Relaxed surfaces of Ca2IP (R-3m)

Miller indices refer to the conventional cell with roughly a = 4.2 Å, c = 22.3 Å. A slab's termination, or an adsorbate's site, needn't be the most stable one. Unless it was free, the lattice is the bulk crystal's, which may come from another functional.

A (0001) slab (8 Ca, 4 I and 4 P atoms), relaxed in r2SCAN:
16
Lattice="4.3 0 0 0 7.4478 0 0 0 29.87" pbc="T T F"
I 0 0.177 7.658
Ca 2.15 6.375 9.723
Ca 0 2.349 9.928
P 0 4.964 11.087
P 2.15 1.247 11.359
Ca 2.15 3.801 12.569
Ca 0 7.378 12.676
I 0 2.514 14.939
I 2.15 6.175 14.931
Ca 2.15 1.311 17.194
Ca 0 4.888 17.301
P 0 7.443 18.511
P 2.15 3.725 18.783
Ca 2.15 6.34 19.942
Ca 0 2.314 20.147
I 2.15 1.064 22.212

A (0001) slab (4 Ca, 2 I and 2 P atoms), relaxed in r2SCAN with the first 3 atoms held:
8
Lattice="4.3 0 0 -2.15 3.7239 0 0 0 27.5641" pbc="T T F"
I 0 0 12.629
Ca 0 2.483 14.935
P 2.15 1.241 16.342
Ca 0 0 7.653
P 0 2.483 8.949
Ca 2.15 1.241 10.474
Ca 0 0 18.055
I 0 2.483 19.929

A (10-14) slab (10 Ca, 5 I and 5 P atoms), relaxed in r2SCAN:
20
Lattice="4.3 0 0 0 8.9322 0 0 0 27.9022" pbc="T T F"
I 2.15 2.734 7.594
Ca 0 5.379 7.71
P 2.15 7.136 7.799
Ca 0 0.068 8.015
Ca 2.15 7.415 10.622
P 0 0.344 10.847
I 0 4.774 10.886
Ca 2.15 2.193 11.078
Ca 0 0.55 13.683
P 2.15 2.396 13.951
I 2.15 6.862 13.951
Ca 0 4.242 14.219
Ca 2.15 2.599 16.824
I 0 0.018 17.016
P 0 4.449 17.055
Ca 2.15 6.309 17.28
Ca 0 4.724 19.887
P 2.15 6.589 20.103
Ca 0 8.345 20.192
I 2.15 2.058 20.308

A (10-17) slab (24 Ca, 12 I and 12 P atoms), relaxed in r2SCAN:
48
Lattice="8.6 0 0 -2.15 11.4294 0 0 0 29.5352" pbc="T T F"
I 6.449 11.083 7.434
Ca -0.129 8.847 8.503
Ca 4.431 8.846 8.505
P 2.149 7.113 8.731
P 6.453 6.957 8.899
Ca 0.045 5.319 9.197
Ca 4.258 5.327 9.211
I 2.174 2.835 9.813
I 6.416 2.818 9.825
Ca -0.006 0.397 10.734
Ca 4.305 0.443 10.934
P 0.01 9.992 11.108
P 4.29 9.984 11.115
Ca 2.147 8.147 11.38
Ca 6.454 8.123 11.482
I 0.019 5.657 12.412
I 4.281 5.664 12.423
Ca 2.152 3.227 13.312
Ca 6.449 3.218 13.256
P 0.002 1.378 13.498
P 4.299 1.371 13.583
Ca -0.021 10.954 13.783
Ca 4.322 10.954 13.786
I 2.147 8.492 14.758
I 6.453 8.495 14.777
Ca 4.278 6.033 15.749
Ca 0.021 6.032 15.753
P 2.148 4.179 16.037
P 6.451 4.186 15.952
Ca -0.002 2.33 16.223
Ca 4.301 2.339 16.279
I -0.019 11.329 17.123
I 4.319 11.323 17.112
Ca 2.146 8.863 18.053
Ca 6.453 8.84 18.156
P -0.01 6.994 18.427
P 4.31 7.003 18.421
Ca 6.445 5.114 18.601
Ca 2.156 5.16 18.802
I -0.024 2.722 19.722
I 4.334 2.739 19.71
Ca 2.105 0.238 20.338
Ca 6.492 0.23 20.324
P 2.147 10.029 20.636
P 6.451 9.874 20.804
Ca 0.129 8.139 21.032
Ca 4.169 8.141 21.03
I 2.151 5.904 22.101
